Relaxed surfaces of NbW9 (R-3m)

Miller indices refer to the conventional cell with roughly a = 4.5 Å, c = 27.5 Å. A slab's termination, or an adsorbate's site, needn't be the most stable one. Unless it was free, the lattice is the bulk crystal's, which may come from another functional.

A (0001) slab (2 Nb and 18 W atoms), relaxed in r2SCAN with the first 10 atoms held:
20
Lattice="4.496 0 0 -2.248 3.8936 0 0 0 32.2084" pbc="T T F"
W 2.248 1.298 11.951
W 0 0 12.851
W 0 2.596 13.784
W 2.248 1.298 14.695
Nb 0 0 15.634
W 0 2.596 16.574
W 2.248 1.298 17.485
W 0 0 18.418
W 0 2.596 19.318
W 2.248 1.298 20.226
W 0 0 7.655
W 0 2.596 8.378
W 2.248 1.298 9.077
W 0 0 10.137
W 0 2.596 11.008
W 0 0 21.14
W 0 2.596 22.043
W 2.248 1.298 23.019
W 0 0 23.76
Nb 0 2.596 24.667

A (0001) slab (4 Nb and 36 W atoms), relaxed in r2SCAN:
40
Lattice="4.496 0 0 0 7.7873 0 0 0 33.1479" pbc="T T F"
Nb 0 7.759 7.597
W 0 2.6 8.505
W 2.248 6.492 8.482
W 2.248 1.307 9.265
W 0 5.184 9.286
W 2.248 3.897 10.057
W 0 7.777 10.172
W 0 2.589 11.057
W 2.248 6.492 11.071
W 2.248 1.305 11.97
W 0 5.18 11.965
W 0 -0.001 12.903
W 2.248 3.893 12.876
W 0 2.595 13.799
W 2.248 6.488 13.794
W 2.248 1.304 14.728
W 0 5.185 14.73
W 2.248 3.895 15.64
W 0 7.785 15.64
Nb 0 2.596 16.576
Nb 2.248 6.489 16.572
W 2.248 1.3 17.507
W 0 5.191 17.508
W 2.248 3.901 18.417
W 0 7.782 18.42
W 2.248 6.49 19.349
W 0 2.597 19.354
W 2.248 1.298 20.245
W 0 5.192 20.272
W 2.248 3.905 21.183
W 0 7.78 21.178
W 0 2.593 22.077
W 2.248 6.496 22.091
W 2.248 1.308 22.975
W 0 5.189 23.091
W 2.248 3.902 23.862
W 0 7.778 23.883
W 2.248 6.485 24.643
W 0 2.593 24.666
Nb 2.248 1.326 25.551

A (11-20) slab (5 Nb and 45 W atoms), relaxed in r2SCAN:
50
Lattice="7.7873 0 0 2.5958 9.1839 0 0 0 23.772" pbc="T T F"
Nb 0 0 7.312
W 2.613 0.928 7.468
W 5.191 1.846 7.485
W 7.777 2.8 7.478
W 2.593 3.667 7.476
W 5.192 4.592 7.478
W 7.79 5.517 7.476
W 2.606 6.384 7.478
W 5.192 7.338 7.485
W 7.77 8.256 7.468
Nb 3.894 0 9.647
W 6.493 0.933 9.625
W 1.284 1.835 9.624
W 3.888 2.779 9.64
W 6.488 3.683 9.64
W 1.298 4.592 9.64
W 3.895 5.501 9.64
W 6.495 6.405 9.64
W 9.099 7.349 9.624
W 3.89 8.251 9.625
Nb 0 0 11.886
W 2.594 0.939 11.886
W 5.196 1.85 11.886
W 7.787 2.78 11.886
W 2.592 3.677 11.886
W 5.192 4.592 11.886
W 7.791 5.507 11.886
W 2.596 6.404 11.886
W 5.187 7.334 11.886
W 7.789 8.245 11.886
Nb 3.894 0 14.125
W 6.493 0.933 14.147
W 1.284 1.835 14.148
W 3.888 2.779 14.132
W 6.488 3.683 14.132
W 1.298 4.592 14.132
W 3.895 5.501 14.132
W 6.495 6.405 14.132
W 9.099 7.349 14.148
W 3.89 8.251 14.147
W 2.613 0.928 16.304
W 5.191 1.846 16.287
W 7.777 2.8 16.294
W 2.593 3.667 16.296
W 5.192 4.592 16.294
W 7.79 5.517 16.296
W 2.606 6.384 16.294
W 5.192 7.338 16.287
W 7.77 8.256 16.304
Nb 0 0 16.46

A (1 0 -1 10) slab (5 Nb and 45 W atoms), relaxed in r2SCAN:
50
Lattice="4.496 0 0 0 15.8995 0 0 0 23.8224" pbc="T T F"
Nb 2.248 12.719 7.338
W 2.248 0.03 7.491
W 0 1.636 7.455
W 2.248 3.199 7.487
W 0 4.772 7.491
W 2.248 6.351 7.513
W 0 7.925 7.519
W 2.248 9.517 7.526
W 0 11.068 7.521
W 0 14.361 7.482
W 2.248 1.605 9.642
W 2.248 4.787 9.647
W 0 12.712 9.636
Nb 0 -0.001 9.659
W 0 3.187 9.651
W 0 6.367 9.673
W 2.248 7.949 9.678
W 0 9.534 9.679
W 2.248 11.116 9.674
W 2.248 14.29 9.656
W 0 1.573 11.922
Nb 2.248 3.178 11.911
W 0 4.783 11.901
W 2.248 6.373 11.914
W 0 7.968 11.907
W 2.248 9.548 11.923
W 0 11.128 11.911
W 2.248 12.709 11.899
W 0 14.289 11.915
W 2.248 15.883 11.909
W 2.248 11.14 14.148
W 0 12.722 14.143
W 2.248 14.308 14.145
W 0 15.889 14.15
W 2.248 1.57 14.176
W 0 3.17 14.171
W 2.248 4.751 14.18
Nb 0 6.358 14.163
W 2.248 7.966 14.166
W 0 9.545 14.186
W 2.248 0.006 16.309
W 0 1.584 16.331
W 2.248 3.157 16.335
W 2.248 6.327 16.332
W 0 7.895 16.341
W 0 11.188 16.301
W 2.248 12.739 16.296
W 0 14.332 16.304
W 0 4.721 16.367
Nb 2.248 9.537 16.485

A (10-11) slab (6 Nb and 54 W atoms), relaxed in r2SCAN:
60
Lattice="4.496 0 0 0 18.5504 0 0 0 26.346" pbc="T T F"
Nb 0 18.499 7.551
W 2.248 6.477 8.045
W 0 15.75 7.992
W 2.248 3.777 8.343
W 0 13.054 8.338
W 2.248 1.051 8.65
W 0 10.354 8.688
W 0 7.582 9.009
W 2.248 16.877 8.961
W 0 4.886 9.323
W 2.248 14.162 9.302
W 0 2.18 9.626
W 2.248 11.471 9.689
W 2.248 8.745 9.959
W 0 18.003 10.106
W 2.248 6.009 10.48
W 0 15.284 10.484
W 2.248 3.312 10.847
W 0 12.594 10.837
Nb 2.248 0.553 11.248
Nb 0 9.836 11.211
W 0 7.08 11.609
W 2.248 16.352 11.63
W 0 4.379 12.005
W 2.248 13.658 12.008
W 0 1.672 12.407
W 2.248 10.938 12.378
W 2.248 8.181 12.77
W 0 17.456 12.794
W 2.248 5.455 13.173
W 0 14.73 13.173
W 2.248 2.729 13.576
W 0 12.004 13.552
W 0 9.237 13.939
W 2.248 18.522 13.968
W 0 6.531 14.341
W 2.248 15.802 14.338
W 0 3.83 14.737
W 2.248 13.108 14.715
Nb 0 1.073 15.135
Nb 2.248 10.356 15.098
W 2.248 7.598 15.499
W 0 16.866 15.508
W 2.248 4.901 15.866
W 0 14.176 15.862
W 0 11.457 16.239
W 2.248 2.165 16.387
W 0 8.73 16.72
W 2.248 17.989 16.657
W 0 6.024 17.023
W 2.248 15.299 17.044
W 0 3.328 17.337
W 2.248 12.583 17.385
W 0 0.555 17.658
W 2.248 9.859 17.696
W 2.248 7.132 18.003
W 0 16.407 18.008
W 2.248 4.433 18.301
W 0 13.71 18.354
Nb 0 10.961 18.795

A (10-17) slab (8 Nb and 72 W atoms), relaxed in r2SCAN:
80
Lattice="4.496 0 0 0 25.8368 0 0 0 25.8523" pbc="T T F"
W 0 9.975 7.629
W 2.248 11.425 7.845
W 0 24.404 7.877
W 2.248 0.018 8.083
W 0 12.961 8.108
W 0 1.582 8.336
W 2.248 14.474 8.358
W 2.248 3.066 8.565
W 0 16.003 8.632
Nb 0 4.734 8.679
Nb 2.248 17.612 8.732
W 2.248 6.304 9.082
W 0 19.21 9.154
W 0 7.852 9.338
W 2.248 20.743 9.4
W 2.248 9.39 9.533
W 0 22.332 9.597
W 2.248 23.84 9.814
W 0 10.989 9.925
W 2.248 12.535 10.208
W 0 25.447 10.155
W 2.248 1.161 10.432
W 0 14.111 10.496
W 0 2.741 10.698
W 2.248 15.653 10.76
W 2.248 4.307 10.928
W 0 17.237 10.998
W 0 5.856 11.223
W 2.248 18.767 11.277
Nb 2.248 7.431 11.508
Nb 0 20.352 11.553
W 0 9.011 11.808
W 2.248 21.915 11.789
W 2.248 10.571 12.109
W 0 23.481 12.063
W 2.248 25.057 12.331
W 0 12.156 12.413
W 0 0.786 12.645
W 2.248 13.702 12.702
W 2.248 2.347 12.898
W 0 15.275 12.955
W 0 3.92 13.15
W 2.248 16.836 13.207
W 2.248 5.466 13.439
W 0 18.401 13.522
W 0 7.051 13.743
W 2.248 19.978 13.789
W 2.248 8.61 14.045
W 0 21.544 14.063
Nb 0 10.191 14.344
Nb 2.248 23.107 14.299
W 2.248 11.766 14.629
W 0 24.692 14.575
W 2.248 0.385 14.855
W 0 13.315 14.924
W 0 1.969 15.093
W 2.248 14.881 15.154
W 2.248 3.511 15.356
W 0 16.461 15.42
W 0 5.087 15.644
W 2.248 18.011 15.697
W 2.248 6.632 15.928
W 0 19.619 16.038
W 0 8.231 16.319
W 2.248 21.126 16.255
W 2.248 9.77 16.514
W 0 22.716 16.452
W 2.248 24.249 16.699
W 0 11.318 16.77
Nb 0 0.01 17.12
W 2.248 1.619 17.22
Nb 2.248 12.888 17.174
W 0 14.556 17.287
W 0 3.148 17.495
W 2.248 16.04 17.517
W 2.248 4.661 17.744
W 0 17.604 17.769
W 0 6.197 18.007
W 2.248 19.054 17.976
W 2.248 7.647 18.223

A (10-14) slab (4 Nb and 36 W atoms), relaxed in r2SCAN with the first 16 atoms held:
40
Lattice="4.496 0 0 0 10.5497 0 0 0 27.6707" pbc="T T F"
W 0 10.09 11.447
W 0 4.788 11.462
W 2.248 0.972 12.129
W 2.248 6.211 12.149
W 0 2.423 12.799
W 0 7.661 12.82
W 2.248 3.845 13.486
W 2.248 9.093 13.502
Nb 0 0 14.169
W 0 5.275 14.169
W 2.248 1.457 14.837
W 2.248 6.704 14.852
W 0 2.888 15.518
W 0 8.127 15.539
W 2.248 4.339 16.189
W 2.248 9.577 16.21
Nb 0 6.753 7.533
W 0 1.532 7.653
W 2.248 2.89 8.19
W 2.248 8.172 8.185
W 0 4.313 8.811
W 0 9.597 8.785
W 2.248 0.498 9.34
W 2.248 5.747 9.372
W 0 1.932 10.107
W 0 7.175 10.107
W 2.248 3.35 10.77
Nb 2.248 8.621 10.771
W 0 0.468 16.9
W 0 5.768 16.892
Nb 2.248 1.914 17.544
W 2.248 7.182 17.556
W 0 3.393 18.323
W 0 8.646 18.309
W 2.248 4.781 18.869
W 2.248 10.035 18.888
W 0 0.946 19.471
W 0 6.239 19.469
W 2.248 2.325 20.022
W 2.248 7.591 20.014

A (01-12) slab (3 Nb and 27 W atoms), relaxed in r2SCAN with the first 10 atoms held:
30
Lattice="4.496 0 0 0 9.5437 0 0 0 25.275" pbc="T T F"
W 0 3.713 11.137
Nb 2.248 8.485 11.137
W 2.248 1.62 11.894
W 0 6.351 11.882
W 2.248 4.234 12.633
W 0 9.036 12.641
W 0 2.133 13.388
W 2.248 6.875 13.379
W 2.248 0.016 14.138
W 0 4.747 14.127
Nb 0 0.044 7.456
W 2.248 4.765 7.583
W 0 2.589 8.252
W 2.248 7.298 8.261
W 2.248 0.532 8.859
W 0 5.263 8.863
W 2.248 3.183 9.606
W 0 7.931 9.57
W 0 1.079 10.401
W 2.248 5.825 10.406
W 2.248 2.637 14.861
Nb 0 7.416 14.863
W 0 0.565 15.695
W 2.248 5.306 15.667
W 0 3.207 16.405
W 2.248 7.989 16.432
W 2.248 1.176 17.029
W 0 5.931 17.041
W 2.248 3.703 17.676
W 0 8.466 17.706

A (2 1 -3 10) slab (8 Nb and 72 W atoms), relaxed in r2SCAN:
80
Lattice="10.5497 0 0 -1.9161 11.7399 0 0 0 23.8932" pbc="T T F"
Nb 8.67 7.339 7.448
W 2.518 0.339 7.57
W 7.674 0.329 7.594
W 1.034 2.676 7.59
W 6.266 2.674 7.596
W -0.427 5.005 7.58
W 4.837 5.018 7.597
W 3.398 7.373 7.595
W 1.976 9.722 7.594
W 7.155 9.689 7.581
Nb -1.915 11.728 8.621
W 3.857 2.335 8.706
W 9.101 2.342 8.679
W 2.424 4.681 8.687
W 7.679 4.678 8.703
W 0.967 7.032 8.697
W 6.219 7.014 8.703
W -0.451 9.375 8.676
W 4.796 9.371 8.707
W 3.375 11.726 8.704
W 1.436 1.97 9.99
W 6.694 1.981 10.008
Nb -0.013 4.322 10.003
W 5.257 4.329 10.006
W 3.827 6.68 10.007
W 9.076 6.674 9.986
W 2.404 9.031 9.998
W 7.659 9.011 9.977
W 0.947 11.37 9.993
W 6.21 11.368 10
W 4.331 1.574 11.272
W 9.574 1.561 11.268
W 2.884 3.924 11.285
W 8.117 3.914 11.281
W 1.455 6.275 11.274
W 6.703 6.268 11.273
Nb -0.006 8.615 11.279
W 5.271 8.62 11.275
W -1.462 10.962 11.269
W 3.837 10.969 11.281
Nb 1.922 1.167 12.614
W 7.195 1.162 12.618
W 0.461 3.508 12.619
W 5.763 3.515 12.62
W 4.349 5.869 12.612
W 9.581 5.859 12.608
W 2.891 8.222 12.625
W 8.135 8.209 12.621
W 1.462 10.56 12.624
W 6.712 10.554 12.613
W 4.807 0.772 13.916
W 10.062 0.751 13.895
W 3.39 3.108 13.908
W 8.639 3.103 13.886
Nb 1.929 5.461 13.89
W 7.209 5.454 13.888
W 0.48 7.813 13.904
W 5.772 7.802 13.886
W -0.947 10.153 13.9
W 4.339 10.155 13.894
W 2.367 0.408 15.217
W 7.67 0.412 15.186
W 0.949 2.75 15.196
W 6.247 2.769 15.19
W -0.508 5.101 15.206
W 4.787 5.105 15.191
W 3.365 7.441 15.214
W 8.609 7.447 15.187
W 7.174 9.796 15.189
Nb 1.915 9.795 15.272
W 5.311 0.093 16.312
W 10.489 0.061 16.299
W 9.068 2.41 16.298
W 2.343 4.777 16.314
W 7.629 4.765 16.296
W 0.882 7.107 16.303
W 6.2 7.108 16.297
W -0.602 9.444 16.324
W 4.792 9.454 16.299
Nb 3.795 2.443 16.446

A (10-10) slab (8 Nb and 72 W atoms), relaxed in r2SCAN:
80
Lattice="4.496 0 0 0 27.5518 0 0 0 23.8651" pbc="T T F"
Nb 0 27.455 7.442
W 0 2.715 7.583
W 0 5.422 7.581
W 0 8.138 7.558
W 0 10.975 7.576
W 0 13.703 7.569
W 0 16.44 7.575
W 0 19.237 7.555
W 0 21.945 7.574
W 0 24.661 7.589
Nb 2.248 9.17 8.638
W 2.248 0.912 8.676
W 2.248 3.655 8.686
W 2.248 6.379 8.683
W 2.248 11.957 8.674
W 2.248 14.675 8.673
W 2.248 17.42 8.666
W 2.248 20.197 8.676
W 2.248 22.938 8.678
W 2.248 25.691 8.695
W 0 1.849 9.977
W 0 4.614 9.993
W 0 7.37 9.98
W 0 10.143 9.976
W 0 12.895 9.987
W 0 15.621 9.981
Nb 0 18.394 9.982
W 0 21.169 9.991
W 0 23.894 9.992
W 0 26.647 9.965
Nb 2.248 0 11.269
W 2.248 2.788 11.261
W 2.248 5.515 11.264
W 2.248 8.259 11.258
W 2.248 11.042 11.266
W 2.248 13.788 11.255
W 2.248 16.53 11.261
W 2.248 19.316 11.269
W 2.248 22.057 11.264
W 2.248 24.779 11.264
W 0 0.924 12.607
W 0 3.669 12.601
W 0 6.396 12.604
Nb 0 9.184 12.596
W 0 11.957 12.602
W 0 14.679 12.601
W 0 17.42 12.596
W 0 20.206 12.604
W 0 22.948 12.61
W 0 25.693 12.599
W 2.248 1.814 13.885
W 2.248 4.57 13.873
W 2.248 7.335 13.888
W 2.248 10.088 13.9
W 2.248 12.842 13.873
W 2.248 15.567 13.874
Nb 2.248 18.341 13.883
W 2.248 21.115 13.884
W 2.248 23.841 13.879
W 2.248 26.593 13.889
Nb 0 0.014 15.227
W 0 2.805 15.182
W 0 5.529 15.179
W 0 8.272 15.189
W 0 11.044 15.17
W 0 13.797 15.187
W 0 16.538 15.189
W 0 19.316 15.2
W 0 22.061 15.192
W 0 24.779 15.191
W 2.248 1.046 16.307
W 2.248 3.762 16.284
W 2.248 6.469 16.282
W 2.248 12.075 16.276
W 2.248 14.791 16.291
W 2.248 17.499 16.31
W 2.248 20.295 16.29
W 2.248 23.033 16.296
W 2.248 25.761 16.289
Nb 2.248 9.281 16.423

A (11-23) slab (10 Nb and 90 W atoms), relaxed in r2SCAN:
100
Lattice="9.5437 0 0 2.118 15.4298 0 0 0 25.6976" pbc="T T F"
Nb 0.103 0.063 7.511
W 1.791 5.01 7.79
W 2.796 12.812 7.795
W 2.218 2.394 7.998
W 3.3 10.095 8.007
W 3.772 7.407 8.201
W 4.804 15.124 8.155
W 4.244 4.703 8.369
W 5.304 12.426 8.366
W 4.761 1.993 8.561
W 5.831 9.713 8.588
W 6.346 7.014 8.776
W 7.409 14.721 8.767
W 6.819 4.307 8.975
W 7.878 12.03 8.976
W 7.38 1.593 9.189
W 8.452 9.313 9.225
W 10.049 14.347 9.317
W 8.971 6.64 9.37
Nb 9.52 3.926 9.471
Nb 10.567 11.62 9.471
W 0.547 1.238 9.788
W 1.588 8.929 9.752
W 2.117 6.262 9.999
W 3.187 13.967 10.028
W 3.726 11.271 10.244
W 2.677 3.563 10.263
W 3.194 0.869 10.471
W 4.251 8.582 10.468
W 4.774 5.899 10.686
W 5.834 13.612 10.684
W 5.302 3.202 10.894
W 6.356 10.918 10.891
W 5.822 0.505 11.085
W 6.877 8.222 11.102
W 7.429 5.523 11.297
W 8.486 13.226 11.297
W 7.951 2.828 11.512
W 9.003 10.541 11.522
Nb 8.491 0.126 11.76
Nb 9.549 7.844 11.753
W 10.09 5.148 11.966
W 11.143 12.859 11.964
W 1.064 2.471 12.203
W 2.12 10.176 12.169
W 2.668 7.487 12.424
W 3.729 15.209 12.432
W 3.183 4.804 12.634
W 4.241 12.517 12.637
W 3.713 2.11 12.849
W 4.772 9.825 12.849
W 5.303 7.134 13.06
W 6.361 14.846 13.063
W 5.815 4.442 13.265
W 6.875 12.163 13.274
W 6.362 1.75 13.494
W 7.424 9.474 13.528
W 7.944 6.791 13.733
W 8.998 14.502 13.732
Nb 8.478 4.094 13.938
Nb 9.539 11.807 13.945
W 9.018 1.393 14.185
W 10.084 9.11 14.176
W 1.058 6.424 14.4
W 2.115 14.128 14.401
W 1.604 3.716 14.612
W 2.666 11.429 14.596
W 2.124 1.019 14.803
W 3.188 8.733 14.807
W 3.71 6.038 15.014
W 4.769 13.751 15.012
W 4.232 3.352 15.227
W 5.292 11.068 15.229
W 4.749 0.658 15.434
W 5.817 8.38 15.454
W 6.357 5.684 15.67
W 7.427 13.389 15.698
W 6.879 2.983 15.91
W 7.956 10.722 15.946
Nb 7.45 0.295 16.227
Nb 8.52 8.03 16.226
W 10.116 13.011 16.328
W 9.038 5.304 16.38
W 9.589 2.628 16.509
W 10.636 10.337 16.472
W 1.666 7.62 16.722
W 2.725 15.344 16.723
W 2.135 4.93 16.931
W 3.198 12.637 16.921
W 2.665 2.228 17.136
W 3.713 9.938 17.11
W 4.24 7.224 17.332
W 5.3 14.948 17.329
W 4.739 4.527 17.543
W 5.772 12.243 17.497
W 5.207 1.827 17.7
W 6.244 9.556 17.69
W 6.748 6.839 17.903
W 7.753 14.64 17.908
Nb 7.323 4.158 18.186

A (0 1 -1 20) slab (8 Nb and 72 W atoms), relaxed in r2SCAN:
80
Lattice="4.496 0 0 0 27.5343 0 0 0 23.9242" pbc="T T F"
Nb 0 16.636 7.48
W 0 0.079 7.608
W 0 2.838 7.598
W 0 5.6 7.573
W 0 8.303 7.552
W 0 11.075 7.586
W 0 13.883 7.566
W 0 19.414 7.647
W 0 22.137 7.639
W 0 24.868 7.626
Nb 2.248 12.883 8.649
W 2.248 1.858 8.697
W 2.248 4.601 8.663
W 2.248 7.349 8.684
W 2.248 10.098 8.677
W 2.248 15.659 8.728
W 2.248 18.4 8.746
W 2.248 21.152 8.738
W 2.248 23.891 8.731
W 2.248 26.643 8.709
W 0 0.893 9.999
W 0 3.653 10.002
W 0 6.393 9.989
Nb 0 9.156 9.999
W 0 11.928 9.994
W 0 14.69 9.984
W 0 17.437 10.025
W 0 20.186 10.049
W 0 22.932 10.043
W 0 25.679 10.028
W 2.248 2.746 11.267
Nb 2.248 5.508 11.292
W 2.248 8.265 11.301
W 2.248 11.023 11.274
W 2.248 13.78 11.284
W 2.248 16.533 11.297
W 2.248 19.28 11.307
W 2.248 22.029 11.32
W 2.248 24.775 11.295
W 2.248 27.528 11.288
Nb 0 1.859 12.633
W 0 7.374 12.636
W 0 10.127 12.629
W 0 12.873 12.605
W 0 15.622 12.617
W 0 18.369 12.627
W 0 21.122 12.64
W 0 26.637 12.624
W 0 4.622 12.657
W 0 23.879 12.65
W 2.248 0.975 13.935
W 2.248 3.715 13.922
W 2.248 6.475 13.925
W 2.248 9.223 13.896
W 2.248 11.97 13.882
W 2.248 14.716 13.875
W 2.248 17.465 13.899
W 2.248 20.212 13.94
W 2.248 22.974 13.931
Nb 2.248 25.746 13.925
W 0 0.018 15.24
W 0 5.509 15.227
W 0 8.259 15.215
W 0 11.011 15.193
W 0 13.75 15.186
W 0 16.502 15.179
W 0 19.243 15.196
W 0 24.804 15.247
W 0 2.767 15.261
Nb 0 22.019 15.275
W 2.248 4.529 16.326
W 2.248 7.289 16.316
W 2.248 10.034 16.298
W 2.248 12.765 16.285
W 2.248 15.488 16.277
W 2.248 23.827 16.338
W 2.248 1.768 16.352
Nb 2.248 18.266 16.444
W 2.248 21.019 16.358
W 2.248 26.599 16.373

A (11-26) slab (6 Nb and 54 W atoms), relaxed in r2SCAN:
60
Lattice="7.7873 0 0 2.5958 10.2254 0 0 0 26.5026" pbc="T T F"
W 5.165 4.637 7.608
W 6.433 9.766 7.624
W 6.386 0.338 7.991
W 7.661 5.447 7.98
Nb 2.557 6.299 8.199
W 1.254 1.138 8.34
W 5.18 7.08 8.649
W 3.849 1.948 8.653
W 6.461 2.79 8.982
W 7.764 7.92 9.01
W 1.296 3.617 9.376
W 2.588 8.772 9.398
W 3.892 4.447 9.779
W 5.192 9.573 9.815
W 5.213 0.185 10.237
Nb 6.505 5.292 10.246
W 7.808 0.993 10.626
W 9.112 6.135 10.61
W 2.613 1.801 11.031
W 3.896 6.95 11.026
W 5.208 2.639 11.443
W 6.501 7.791 11.457
W 7.799 3.448 11.833
W 9.094 8.588 11.843
Nb 2.594 4.299 12.243
W 3.888 9.408 12.256
W 3.888 0.005 12.649
W 5.186 5.139 12.656
W 6.49 0.809 13.046
W 7.793 5.953 13.052
W 1.292 1.648 13.451
W 2.595 6.792 13.456
W 3.899 2.462 13.846
W 5.197 7.596 13.853
W 7.792 8.419 14.246
Nb 6.491 3.303 14.259
W 1.286 4.153 14.67
W 2.587 9.239 14.66
W 5.18 10.036 15.045
W 3.877 4.963 15.06
W 5.189 0.651 15.477
W 6.472 5.8 15.472
W 7.761 1.467 15.893
W 9.065 6.608 15.877
Nb 2.58 2.309 16.256
W 3.873 7.417 16.266
W 5.193 3.154 16.724
W 6.488 8.254 16.688
W 7.789 3.985 17.127
W 9.093 9.055 17.104
W 2.624 4.812 17.521
W 3.917 9.906 17.493
W 3.905 0.521 17.854
W 5.236 5.653 17.85
W 7.832 6.464 18.163
Nb 6.528 1.303 18.303
W 1.424 2.155 18.522
W 2.699 7.264 18.511
W 3.92 2.965 18.895
W 5.248 8.061 18.879

A (0 1 -1 11) slab (10 Nb and 90 W atoms), relaxed in r2SCAN:
100
Lattice="8.992 0 0 2.248 16.9755 0 0 0 25.3125" pbc="T T F"
W 8.991 7.466 7.628
W 2.255 12.198 7.798
W 6.736 12.203 7.799
W 2.248 0.225 8.062
W 6.743 0.216 8.059
W 4.495 4.679 8.23
W 8.991 4.803 8.226
W 2.23 9.558 8.33
W 6.762 9.557 8.33
Nb 4.491 14.342 8.38
Nb 8.996 14.371 8.39
W 4.496 2.081 8.747
W 8.991 2.059 8.727
W 2.203 6.904 8.909
W 6.786 6.902 8.91
W 4.496 11.634 9.039
W 8.992 11.65 9.051
W 2.249 16.439 9.317
W 6.743 16.434 9.318
W 2.251 4.175 9.483
W 6.74 4.176 9.483
W 4.496 8.913 9.632
W 8.992 8.946 9.697
W 2.252 13.725 9.87
W 6.74 13.727 9.869
W 2.248 1.519 10.176
W 6.743 1.518 10.172
W 4.495 6.216 10.274
W 8.992 6.209 10.347
Nb 6.742 11.001 10.549
Nb 2.251 11.001 10.551
W 4.496 15.785 10.761
W 8.992 15.785 10.763
W 4.496 3.542 11.01
W 8.992 3.543 10.997
W 2.251 8.303 11.169
W 6.74 8.304 11.17
W 4.496 13.12 11.357
W 8.992 13.119 11.353
W 4.497 0.887 11.622
W 8.991 0.887 11.626
W 2.256 5.64 11.81
W 6.735 5.639 11.81
W 4.496 10.432 12.031
W 8.992 10.441 12.065
W 2.248 15.199 12.24
W 6.744 15.198 12.24
W 2.243 2.975 12.467
W 6.749 2.974 12.466
Nb 4.496 7.753 12.636
Nb 8.992 7.756 12.677
W 2.253 12.534 12.846
W 6.739 12.535 12.847
W 2.248 0.31 13.072
W 6.744 0.31 13.072
W 4.496 5.068 13.248
W 8.992 5.076 13.281
W 2.24 9.869 13.503
W 6.752 9.869 13.502
W 4.497 14.621 13.687
W 8.991 14.621 13.691
W 4.495 2.39 13.959
W 8.992 2.388 13.956
W 2.245 7.205 14.143
W 6.748 7.204 14.143
W 4.496 11.965 14.316
W 8.992 11.966 14.303
W 6.744 16.699 14.549
W 2.248 16.699 14.552
Nb 2.245 4.507 14.761
Nb 6.746 4.507 14.763
W 4.496 9.299 14.965
W 8.993 9.293 15.039
W 2.248 13.989 15.136
W 6.745 13.99 15.14
W 2.244 1.783 15.443
W 6.748 1.781 15.443
W 4.496 6.563 15.615
W 8.992 6.595 15.681
W 2.245 11.334 15.829
W 6.748 11.332 15.829
W 4.495 16.044 15.996
W 8.993 16.05 15.995
W 4.496 3.859 16.261
W 8.992 3.874 16.273
W 2.293 8.604 16.403
W 6.702 8.607 16.403
W 4.497 13.45 16.586
W 8.992 13.427 16.565
Nb 4.492 1.137 16.922
Nb 8.997 1.166 16.932
W 2.266 5.95 16.983
W 6.726 5.952 16.982
W 4.497 10.706 17.087
W 8.993 10.829 17.082
W 2.248 15.283 17.25
W 6.745 15.293 17.253
W 2.241 3.31 17.515
W 6.752 3.305 17.514
W 4.497 8.042 17.685
